Relaxed surfaces of Cs3Nb9Sb7 (Amm2)

Miller indices refer to the conventional cell with roughly a = 17.0 Å, b = 6.1 Å, c = 10.0 Å. A slab's termination, or an adsorbate's site, needn't be the most stable one. Unless it was free, the lattice is the bulk crystal's, which may come from another functional.

A (100) slab (3 Cs, 9 Nb and 7 Sb atoms), relaxed in r2SCAN+rVV10 with the first 8 atoms held:
19
Lattice="5.8546 0 0 -2.6302 5.2305 0 0 0 30.8241" pbc="T T F"
Nb -1.211 2.584 14.196
Nb 0.371 5.152 14.196
Sb 1.682 2.572 14.306
Nb -2.509 5.156 14.324
Nb 1.182 1.091 16.685
Sb 4.138 1.058 16.685
Nb 2.78 3.685 16.685
Nb -0.246 3.761 16.685
Cs 5.795 0.036 8.121
Cs 1.714 2.553 10.707
Sb -1.176 4.334 11.919
Sb 4.598 0.775 11.958
Sb 1.702 2.56 19.092
Nb -2.487 5.142 19.051
Nb -1.188 2.567 19.158
Nb 0.397 5.139 19.158
Sb 4.607 0.769 21.408
Sb -1.15 4.318 21.443
Cs 1.726 2.545 22.906

A (011) slab (6 Cs, 18 Nb and 14 Sb atoms), relaxed in r2SCAN+rVV10 with the first 17 atoms held:
38
Lattice="5.8546 0 0 0 16.9896 0 0 0 25.3791" pbc="T T F"
Nb 0.84 8.495 10.751
Nb 3.669 8.495 10.827
Nb 1.806 6.006 11.928
Sb 4.767 6.116 11.94
Sb 4.767 10.874 11.94
Nb 1.806 10.983 11.928
Cs 4.736 2.545 11.959
Cs 4.736 14.444 11.959
Nb 5.267 8.495 13.421
Sb 2.311 8.495 13.454
Sb 1.852 3.767 13.737
Sb 1.852 13.223 13.737
Cs 0.579 0 14.521
Nb 3.447 6.006 14.591
Nb 0.473 6.134 14.587
Nb 0.473 10.855 14.587
Nb 3.447 10.983 14.591
Cs 2.384 0 8.117
Sb 4.768 8.495 8.106
Nb 1.857 8.495 8.295
Sb 4.691 3.923 8.496
Sb 4.691 13.066 8.496
Nb 0.201 6.184 9.4
Nb 0.201 10.805 9.4
Nb 3.044 6.218 9.468
Nb 3.044 10.772 9.468
Sb 1.693 3.764 9.892
Sb 1.693 13.226 9.892
Sb 5.01 3.713 15.523
Sb 5.01 13.277 15.523
Nb 4.06 8.495 15.94
Nb 0.978 8.495 15.995
Nb 5.096 6.128 16.928
Nb 5.096 10.862 16.928
Sb 2.221 6.354 17.276
Sb 2.221 10.636 17.276
Cs 2.13 2.832 17.601
Cs 2.13 14.158 17.601

A (100) slab (6 Cs, 18 Nb and 14 Sb atoms), relaxed in r2SCAN+rVV10:
38
Lattice="-2.6302 5.2305 0 -9.079 -5.2305 0 0 0 33.3696" pbc="T T F"
Cs -5.836 -0.013 8.243
Cs -7.442 -2.806 10.581
Cs -4.067 2.681 10.581
Sb -10.23 -0.917 11.946
Sb -4.405 -0.887 11.907
Sb -7.105 0.763 11.943
Sb -1.274 0.793 11.981
Nb -10.285 -2.653 14.223
Nb -8.695 -0.077 14.206
Nb -2.853 -0.082 14.203
Nb -7.065 2.582 14.185
Sb -7.394 -2.662 14.283
Nb -11.583 -0.078 14.325
Nb -5.731 -0.075 14.319
Sb -4.171 2.574 14.287
Nb -7.904 -4.125 16.686
Nb -9.333 -1.464 16.693
Nb -6.314 -1.545 16.678
Nb -3.479 -1.464 16.676
Sb -7.577 1.062 16.677
Nb -4.68 1.106 16.683
Sb -1.722 1.062 16.692
Nb -3.09 3.685 16.692
Nb -5.729 -0.078 19.045
Sb -7.396 -2.657 19.082
Nb -11.585 -0.075 19.051
Nb -7.061 2.578 19.146
Sb -4.17 2.569 19.087
Nb -10.289 -2.649 19.185
Nb -8.708 -0.082 19.167
Nb -2.841 -0.077 19.163
Sb -4.375 -0.917 21.424
Sb -7.129 0.793 21.389
Sb -1.25 0.763 21.427
Sb -10.26 -0.887 21.463
Cs -7.292 -2.55 22.788
Cs -4.217 2.425 22.789
Cs -11.69 -0.013 25.126

A (111) slab (9 Cs, 27 Nb and 21 Sb atoms), relaxed in r2SCAN+rVV10 with the first 30 atoms held:
57
Lattice="5.8546 0 0 2.6302 17.7765 0 0 0 32.8194" pbc="T T F"
Sb 4.397 12.408 12.583
Cs 5.84 16.235 12.83
Sb 4.482 2.289 13.189
Sb 1.543 9.61 13.563
Nb 4.436 9.718 13.584
Nb 2.043 6.901 14.278
Sb 4.941 6.891 14.31
Cs 7.366 13.017 14.631
Nb 6.077 4.178 14.664
Nb 3.103 4.302 14.698
Sb 1.767 1.762 14.778
Sb 4.482 11.327 15.971
Cs 4.736 0.106 16.129
Nb 3.103 8.814 16.087
Nb 6.077 8.935 16.129
Nb 6.695 6.147 16.726
Nb 3.669 6.125 16.799
Nb 1.806 3.423 17.118
Sb 4.767 3.524 17.162
Sb 1.767 10.869 17.582
Cs 3.21 14.696 17.829
Sb 1.852 0.75 18.188
Sb 4.767 8.071 18.562
Nb 1.806 8.179 18.583
Sb 2.311 5.352 19.309
Nb 5.267 5.362 19.277
Cs 4.736 11.478 19.63
Nb 3.447 2.639 19.663
Nb 0.473 2.762 19.697
Sb 4.991 0.223 19.777
Sb 1.552 4.246 8.123
Sb 1.57 8.595 9.242
Sb 4.229 3.541 9.429
Nb 4.51 8.48 9.429
Nb 2.806 6.007 9.809
Nb 5.657 5.938 9.86
Cs 1.332 1.6 10.701
Sb 7.313 12.767 11.039
Nb 5.713 10.288 11.199
Nb 2.863 10.363 11.192
Nb 3.487 7.717 11.779
Nb 6.374 7.668 11.813
Nb 4.437 4.939 12.122
Sb 1.558 5.007 12.165
Sb 1.902 9.736 21.049
Nb 6.321 7.264 21.103
Nb 3.468 7.351 21.172
Cs 4.712 16.529 21.503
Nb 0.992 4.593 21.73
Nb 4.068 4.594 21.697
Nb 5.096 2.042 21.914
Sb 2.219 2.17 22.329
Sb 5.034 9.276 22.765
Cs 6.935 12.826 22.979
Nb 5.114 6.548 23.347
Sb 2.238 6.206 23.624
Cs 2.177 9.406 25.082

A (102) slab (9 Cs, 27 Nb and 21 Sb atoms), relaxed in r2SCAN+rVV10 with the first 31 atoms held:
57
Lattice="6.1445 0 0 -3.0723 17.7055 0 0 0 32.2011" pbc="T T F"
Nb 0 7.363 12.439
Sb 3.072 7.316 12.598
Sb 0 12.241 12.736
Nb -1.508 9.808 12.943
Nb 1.508 9.808 12.943
Cs 0 1.007 12.972
Sb 0 4.443 13.942
Nb 3.072 4.443 14.006
Sb 3.072 11.701 14.447
Sb 3.072 1.695 14.836
Nb 1.523 6.627 14.949
Nb 4.621 6.627 14.949
Sb 0 9.008 15.282
Nb 3.072 8.974 15.335
Nb 1.564 3.63 16.325
Nb 4.58 3.63 16.325
Cs 0 12.424 16.321
Sb 0 1.225 16.567
Cs 3.072 14.895 16.941
Nb 3.072 5.96 17.221
Sb 0 5.913 17.381
Sb 3.072 10.838 17.518
Nb 1.564 8.405 17.726
Nb 4.58 8.405 17.726
Cs 0 17.309 17.754
Sb 3.072 3.04 18.725
Nb 0 3.04 18.788
Sb 0 10.298 19.229
Sb 0 0.292 19.618
Nb 1.549 5.224 19.732
Nb 4.595 5.224 19.732
Cs 3.072 2.437 7.959
Sb 3.072 5.887 9.013
Nb 0 5.81 9.426
Sb 0 3.075 10.013
Nb 1.52 7.975 10.29
Nb 4.624 7.975 10.29
Sb 3.072 10.396 10.326
Nb 0 10.27 10.724
Cs 3.072 13.729 11.194
Nb 1.508 5.05 11.554
Nb 4.637 5.05 11.554
Sb 3.072 2.649 11.674
Cs 0 16.134 12.89
Sb 3.072 7.634 20.054
Nb 0 7.647 20.184
Nb 1.466 2.311 21.023
Nb 4.679 2.311 21.023
Cs 3.072 11.064 21.184
Sb 0 17.702 21.358
Nb 0 4.55 21.89
Sb 3.072 4.405 22.292
Cs 0 14.1 22.346
Nb 1.527 6.872 22.364
Nb 4.618 6.872 22.364
Sb 0 9.238 22.753
Sb 3.072 8.699 23.895

A (102) slab (15 Cs, 45 Nb and 35 Sb atoms), relaxed in r2SCAN+rVV10 with the first 31 atoms held:
95
Lattice="6.1445 0 0 -3.0723 17.7055 0 0 0 41.7655" pbc="T T F"
Nb 3.072 5.96 17.221
Sb 0 5.913 17.381
Sb 3.072 10.838 17.518
Nb 1.564 8.405 17.726
Nb 4.58 8.405 17.726
Cs 0 17.309 17.754
Sb 3.072 3.04 18.725
Nb 0 3.04 18.788
Sb 0 10.298 19.229
Sb 0 0.292 19.618
Nb 1.549 5.224 19.732
Nb 4.595 5.224 19.732
Nb 0 7.571 20.117
Sb 3.072 7.605 20.064
Nb 1.508 2.227 21.107
Nb 4.637 2.227 21.107
Cs 3.072 11.021 21.104
Sb 0 17.527 21.349
Cs 0 13.492 21.724
Nb 0 4.557 22.003
Sb 3.072 4.511 22.163
Sb 0 9.435 22.3
Nb 1.508 7.003 22.508
Nb 4.637 7.003 22.508
Cs 3.072 15.906 22.537
Sb 0 1.637 23.507
Nb 3.072 1.638 23.57
Sb 3.072 8.896 24.011
Sb 0 16.595 24.4
Nb 1.523 3.821 24.514
Nb 4.621 3.821 24.514
Cs 3.072 2.399 7.927
Sb 3.072 5.837 8.997
Nb 0 5.791 9.408
Sb 0 3.057 9.971
Nb 1.545 7.895 10.339
Nb 4.6 7.895 10.339
Sb 3.072 10.323 10.267
Nb 0 10.177 10.651
Cs 3.072 13.73 10.896
Nb 1.515 5.014 11.539
Nb 4.63 5.014 11.539
Sb 3.072 2.608 11.64
Nb 0 7.305 12.48
Sb 0 12.241 12.564
Sb 3.072 7.251 12.687
Cs 0 0.979 12.865
Nb -1.516 9.751 12.886
Nb 1.516 9.751 12.886
Cs 0 15.942 13.316
Sb 0 4.404 13.925
Nb 3.072 4.387 13.963
Sb 3.072 11.777 14.197
Sb 3.072 1.699 14.846
Nb 1.514 6.607 14.977
Nb 4.63 6.607 14.977
Sb 0 9.017 15.253
Nb 3.072 9.04 15.302
Cs 0 12.375 16.202
Nb 1.559 3.62 16.329
Nb 4.586 3.62 16.329
Sb 0 1.216 16.542
Cs 3.072 14.751 17.28
Sb 0 6.207 24.851
Nb 3.072 6.176 24.912
Nb 1.534 0.787 25.898
Nb 4.611 0.787 25.898
Cs 0 9.626 25.886
Sb 3.072 16.048 26.101
Nb 3.072 3.134 26.793
Sb 0 3.111 26.906
Cs 3.072 12.01 27.048
Sb 3.072 8.029 27.123
Nb 1.547 5.613 27.305
Nb 4.597 5.613 27.305
Cs 0 14.491 27.359
Sb 3.072 0.164 28.254
Nb 0 0.038 28.356
Sb 0 7.512 28.855
Nb 1.525 2.362 29.227
Nb 4.62 2.362 29.227
Sb 3.072 4.77 29.585
Nb 0 4.817 29.72
Sb 3.072 14.995 29.704
Nb -1.549 17.216 30.601
Nb 1.549 17.216 30.601
Cs 3.072 8.229 30.783
Sb 0 14.841 30.978
Nb 0 1.714 31.415
Sb 3.072 1.599 31.84
Nb 1.53 4.032 31.888
Nb 4.614 4.032 31.888
Cs 0 11.261 32.031
Sb 0 6.395 32.299
Sb 3.072 5.84 33.443

A (122) slab (12 Cs, 36 Nb and 28 Sb atoms), relaxed in r2SCAN+rVV10 with the first 33 atoms held:
76
Lattice="5.8546 0 0 2.6302 34.3794 0 0 0 29.1713" pbc="T T F"
Sb 4.397 20.342 12.424
Sb 1.543 10.343 12.665
Nb 4.436 10.453 12.67
Nb 5.733 27.51 12.694
Nb 2.853 27.635 12.717
Cs 1.512 13.869 13.227
Sb 4.482 3.045 13.36
Cs 5.84 33.582 13.562
Nb 3.47 24.964 13.713
Nb 2.043 7.766 13.767
Sb 4.941 7.761 13.799
Nb 6.299 24.952 13.789
Sb 4.397 29.76 13.874
Cs 1.512 18.9 14.001
Nb 6.077 5.129 14.545
Nb 4.436 22.326 14.497
Sb 7.397 22.432 14.526
Nb 3.103 5.256 14.56
Sb 4.482 12.391 14.798
Sb 1.767 2.755 15.009
Sb 7.397 27.134 15.25
Nb 3.103 9.922 15.278
Nb 6.077 10.048 15.302
Nb 4.436 27.245 15.255
Cs 7.366 30.66 15.812
Sb 4.482 19.837 15.944
Cs 3.21 15.995 16.147
Nb 0.84 7.377 16.298
Nb 3.669 7.365 16.373
Nb 2.043 24.558 16.352
Sb 4.941 24.553 16.384
Sb 1.767 12.172 16.458
Cs 4.736 1.313 16.586
Sb 1.58 4.159 8.089
Sb 1.528 8.579 8.496
Cs 4.461 21.157 8.534
Nb 4.486 8.531 8.713
Sb 4.255 3.679 9.484
Nb 5.688 6.112 9.539
Nb 2.824 6.164 9.475
Sb 1.527 12.942 9.574
Nb 2.836 10.589 10.157
Nb 5.689 10.582 10.222
Sb 7.358 20.85 10.806
Sb 4.307 12.936 10.971
Cs 1.346 1.97 11.056
Sb 7.483 25.431 11.129
Nb 6.39 8.129 11.206
Nb 3.494 8.15 11.19
Nb 4.552 25.351 11.317
Nb 4.445 5.49 11.908
Sb 1.567 5.563 11.959
Nb 2.89 22.886 12.055
Nb 5.695 22.902 12.101
Sb 7.26 29.954 12.247
Nb 1.868 4.852 16.863
Nb 3.078 22.015 17.145
Sb 4.835 4.968 17.227
Nb 6.065 21.907 17.174
Sb 4.54 29.13 17.487
Nb 1.885 9.599 17.596
Sb 1.757 19.477 17.712
Sb 4.871 9.318 17.926
Nb 3.097 26.69 17.884
Nb 6.095 26.782 17.954
Cs 4.75 12.758 18.696
Nb 3.625 24.123 18.893
Nb 6.703 24.133 18.857
Cs 3.674 32.443 19.031
Sb 7.665 28.918 19.241
Nb 1.859 21.641 19.468
Cs 4.732 18.293 19.647
Sb 4.838 21.818 19.862
Nb 7.731 26.301 20.21
Sb 4.86 25.999 20.529
Cs 4.812 29.356 21.54

A (122) slab (12 Cs, 36 Nb and 28 Sb atoms), relaxed in r2SCAN+rVV10 with the first 32 atoms held:
76
Lattice="5.8546 0 0 2.6302 34.3794 0 0 0 28.7643" pbc="T T F"
Sb 1.543 10.343 12.258
Nb 4.436 10.453 12.263
Nb 5.733 27.51 12.287
Nb 2.853 27.635 12.31
Cs 1.512 13.869 12.82
Sb 4.482 3.045 12.953
Cs 5.84 33.582 13.155
Nb 3.47 24.964 13.306
Nb 2.043 7.766 13.36
Sb 4.941 7.761 13.392
Nb 6.299 24.952 13.382
Sb 4.397 29.76 13.466
Cs 1.512 18.9 13.594
Nb 6.077 5.129 14.138
Nb 4.436 22.326 14.09
Sb 7.397 22.432 14.119
Nb 3.103 5.256 14.153
Sb 4.482 12.391 14.391
Sb 1.767 2.755 14.602
Sb 7.397 27.134 14.843
Nb 4.436 27.245 14.848
Nb 3.103 9.922 14.871
Nb 6.077 10.048 14.895
Cs 7.366 30.66 15.405
Sb 4.482 19.837 15.537
Cs 3.21 15.995 15.74
Nb 0.84 7.377 15.891
Nb 2.043 24.558 15.944
Nb 3.669 7.365 15.966
Sb 4.941 24.553 15.977
Sb 1.767 12.172 16.051
Cs 4.736 1.313 16.179
Cs 4.467 21.529 8.037
Sb 1.554 8.459 8.098
Nb 4.501 8.487 8.34
Sb 4.322 3.765 8.903
Nb 5.751 6.145 9.145
Sb 1.519 12.928 9.142
Nb 2.889 6.095 9.187
Nb 2.834 10.577 9.732
Nb 5.696 10.577 9.809
Sb 7.351 20.933 10.33
Cs 1.393 2.069 10.415
Sb 4.305 12.929 10.556
Sb 7.432 25.484 10.706
Nb 3.506 8.146 10.8
Nb 6.384 8.142 10.833
Nb 4.506 25.393 10.896
Nb 4.413 5.485 11.483
Sb 1.523 5.543 11.576
Nb 2.839 22.976 11.622
Nb 5.662 22.959 11.681
Sb 4.298 20.473 11.788
Sb 7.258 29.955 11.842
Nb 1.895 4.729 16.631
Nb 3.078 22.022 16.738
Sb 4.87 5.028 16.785
Nb 6.065 21.914 16.768
Sb 4.526 29.176 17.076
Nb 1.841 9.606 17.179
Sb 1.759 19.488 17.302
Sb 4.846 9.326 17.512
Nb 3.086 26.724 17.471
Nb 6.082 26.812 17.532
Sb 1.872 2.381 17.992
Cs 4.745 12.763 18.29
Nb 6.691 24.157 18.446
Nb 3.608 24.147 18.482
Cs 4.03 32.897 18.624
Sb 7.639 28.964 18.805
Nb 1.853 21.66 19.058
Cs 4.732 18.317 19.236
Sb 4.83 21.843 19.453
Nb 7.717 26.342 19.789
Sb 4.844 26.038 20.106
Cs 4.749 29.416 21.048

A (113) slab (12 Cs, 36 Nb and 28 Sb atoms), relaxed in r2SCAN+rVV10 with the first 37 atoms held:
76
Lattice="10.478 0 0 5.073 17.2391 0 0 0 28.7512" pbc="T T F"
Nb 5.337 10.182 11.945
Nb 10.569 10.315 11.92
Cs 8.051 1.748 11.955
Sb 4.591 2.926 12.098
Sb 1.035 2.942 12.219
Nb 2.843 5.158 12.543
Sb 8.069 5.272 12.529
Nb 6.562 7.687 12.523
Sb 11.769 7.682 12.553
Cs 5.397 16.246 12.876
Sb 8.069 9.961 13.335
Nb 13.321 10.063 13.387
Sb 4.591 12.316 13.713
Nb 4.073 7.459 13.849
Sb 11.513 12.261 13.822
Nb 5.496 4.915 13.957
Nb 10.742 5.033 14.024
Nb 9.241 7.441 13.951
Cs 8.051 13.474 13.972
Cs 2.978 1.252 14.835
Nb 10.742 9.686 14.825
Nb 5.496 9.82 14.801
Sb 9.996 2.43 14.978
Sb 6.44 2.446 15.099
Nb 8.248 4.663 15.423
Sb 2.996 4.777 15.409
Sb 6.696 7.186 15.433
Nb 11.967 7.191 15.403
Cs 10.802 15.75 15.756
Sb 2.996 9.465 16.216
Nb 8.248 9.568 16.267
Sb 9.996 11.821 16.593
Nb 9.478 6.963 16.729
Sb 6.44 11.765 16.702
Nb 10.901 4.42 16.837
Nb 4.168 6.946 16.831
Cs 13.456 12.979 16.852
Nb 8.994 8.376 8.436
Cs 2.435 2.462 8.64
Nb 10.318 6.174 8.592
Sb 9.352 3.519 9.036
Sb 6.262 3.665 9.13
Nb 10.315 10.434 9.296
Sb 2.705 5.79 9.559
Sb 6.23 8.216 9.647
Nb 7.892 5.871 9.76
Nb 11.658 8.185 9.787
Cs 9.649 16.621 10.082
Sb 13.208 10.48 10.375
Nb 7.9 10.371 10.529
Sb 6.343 12.664 10.63
Sb 9.498 12.809 10.657
Cs 13.167 13.876 10.788
Nb 10.58 5.391 11.101
Nb 5.35 5.561 11.105
Nb 3.775 7.921 11.138
Nb 9.143 7.944 11.074
Nb 5.67 4.451 16.885
Nb 5.652 9.284 17.722
Nb 10.905 9.364 17.691
Cs 8.514 0.884 18.103
Nb 3.216 4.355 18.242
Nb 6.843 6.722 18.199
Sb 4.778 1.978 18.267
Sb 8.45 4.431 18.32
Sb 12.01 6.69 18.282
Sb 1.444 2.305 18.54
Nb 3.182 8.883 19.015
Sb 8.438 8.882 19.08
Nb 5.842 4.294 19.481
Nb 4.423 6.488 19.455
Sb 4.689 11.096 19.879
Cs 8.345 12.461 19.936
Sb 11.933 10.767 20.004
Nb 5.851 8.542 20.214
Cs 10.083 6.241 21.283

A (213) slab (12 Cs, 36 Nb and 28 Sb atoms), relaxed in r2SCAN+rVV10 with the first 33 atoms held:
76
Lattice="10.478 0 0 -0.332 17.967 0 0 0 28.968" pbc="T T F"
Nb 2.843 4.219 12.275
Sb 8.069 4.334 12.279
Cs 2.646 13.149 12.255
Nb 5.337 9.273 12.49
Nb 0.092 9.409 12.487
Sb 1.291 6.708 12.689
Nb 6.562 6.718 12.66
Nb 5.496 3.752 13.632
Nb 0.264 3.858 13.717
Sb 8.069 8.833 13.827
Nb 4.073 6.28 13.933
Nb 2.843 8.925 13.894
Cs 2.646 17.963 13.911
Nb 9.241 6.247 14.03
Sb 9.996 1.136 14.241
Sb 6.44 1.132 14.363
Cs 5.397 15.11 14.381
Sb 4.591 11.097 14.577
Sb 1.035 11.025 14.676
Nb 8.248 3.268 15.039
Sb 2.996 3.383 15.043
Cs 8.051 12.198 15.019
Nb 0.264 8.323 15.253
Nb 5.496 8.459 15.251
Nb 1.489 5.767 15.424
Sb 6.696 5.757 15.453
Nb 0.424 2.802 16.395
Nb 5.669 2.907 16.481
Sb 2.996 7.882 16.591
Nb 9.478 5.33 16.696
Nb 8.248 7.974 16.658
Cs 8.051 17.012 16.675
Nb 4.168 5.296 16.794
Cs 4.651 6.842 6.843
Cs 2.717 1.884 8.156
Sb 6.293 3.616 8.393
Sb 9.446 3.24 8.479
Nb 10.364 5.886 8.537
Nb 9.04 8.112 8.751
Sb 2.691 5.248 9.441
Nb 7.908 5.426 9.637
Nb -0.138 9.992 9.921
Sb 6.268 7.775 9.951
Nb 1.213 7.652 10.05
Cs 7.854 1.046 10.839
Nb 0.103 4.689 10.884
Nb 5.345 4.826 10.927
Sb 2.731 9.869 11.003
Nb 7.924 9.739 11.144
Nb 3.773 7.185 11.309
Nb 9.167 7.238 11.264
Sb 4.535 2.133 11.443
Sb 1.055 2.063 11.534
Sb 6.321 11.956 11.626
Sb 9.538 12.097 11.654
Cs 9.687 15.934 11.698
Sb 4.79 0.197 17.386
Sb 9.971 10.125 17.388
Sb 6.473 10.098 17.462
Sb 1.356 0.473 17.779
Nb 3.195 2.5 17.787
Sb 8.445 2.521 17.846
Nb 0.435 7.539 18.031
Nb 6.87 4.845 18.111
Nb 5.669 7.463 18.059
Sb 1.536 4.811 18.176
Cs 2.954 11.276 18.157
Nb 5.858 2.26 18.998
Nb 4.429 4.395 19.311
Nb 3.196 6.845 19.268
Sb 8.454 6.833 19.326
Nb 5.881 6.299 20.392
Sb 4.721 8.833 20.543
Sb 1.373 8.365 20.619
Cs 8.366 10.197 20.785
Cs 10.118 3.848 21.062

A (313) slab (12 Cs, 36 Nb and 28 Sb atoms), relaxed in r2SCAN+rVV10 with the first 38 atoms held:
76
Lattice="10.478 0 0 4.7409 19.1186 0 0 0 29.6281" pbc="T T F"
Nb 2.843 3.279 12.376
Sb 8.069 3.391 12.396
Nb 6.562 5.696 13.118
Sb 11.769 5.682 13.145
Sb 6.108 11.006 13.138
Sb 9.663 11.092 13.051
Nb 5.337 8.249 13.319
Nb 10.569 8.384 13.336
Cs 10.47 15.091 13.437
Cs 7.719 17.982 13.384
Cs 13.124 12.118 13.647
Nb 5.496 2.621 13.651
Nb 10.742 2.713 13.751
Sb 14.736 19.062 13.876
Sb 11.181 19.041 13.996
Nb 4.073 5.079 14.314
Nb 9.241 5.031 14.406
Sb 8.069 7.619 14.578
Nb 2.843 7.701 14.658
Nb 8.248 1.938 14.973
Sb 2.996 2.051 14.993
Sb 4.591 9.751 15.648
Sb 6.696 4.342 15.742
Nb 1.489 4.356 15.715
Sb 11.513 9.666 15.735
Nb 10.742 6.909 15.916
Nb 5.496 7.043 15.933
Cs 5.397 13.75 16.034
Cs 13.124 16.642 15.981
Nb 0.424 1.281 16.248
Cs 8.051 10.778 16.244
Nb 5.669 1.373 16.348
Sb 9.663 17.722 16.473
Sb 6.108 17.701 16.593
Nb 9.478 3.738 16.911
Nb 4.168 3.691 17.003
Sb 2.996 6.279 17.175
Nb 8.248 6.361 17.255
Cs 4.699 6.648 7.402
Cs 2.714 1.607 7.963
Sb 9.421 2.871 8.496
Sb 6.293 3.225 8.474
Nb 10.337 5.496 8.93
Nb 9.038 7.694 9.466
Sb 2.677 4.737 9.727
Nb 7.9 4.881 9.953
Cs 7.879 0.283 10.521
Sb 6.285 7.186 10.619
Nb 11.668 7.027 10.667
Nb 10.296 9.374 10.891
Nb 10.565 3.972 11.07
Nb 5.352 4.094 11.134
Cs 4.951 16.462 11.104
Sb 4.547 1.348 11.243
Sb 1.05 1.286 11.308
Nb 9.15 6.45 11.823
Nb 3.781 6.351 11.857
Sb 2.717 9.044 11.945
Nb 7.907 8.985 12.12
Nb 3.165 0.647 17.458
Sb 8.443 0.825 17.662
Nb 6.816 3.022 18.255
Sb 9.977 8.342 18.318
Sb 1.494 2.874 18.374
Sb 6.484 8.341 18.371
Nb 5.666 5.652 18.548
Nb 10.916 5.659 18.562
Nb 5.772 0.252 18.658
Cs 2.971 9.421 19.166
Nb 4.358 2.303 19.295
Nb 3.16 4.813 19.58
Sb 8.482 4.768 19.718
Nb 5.901 4.111 20.645
Sb 12.006 6.38 21.146
Sb 4.659 6.587 21.187
Cs 8.361 7.864 21.683
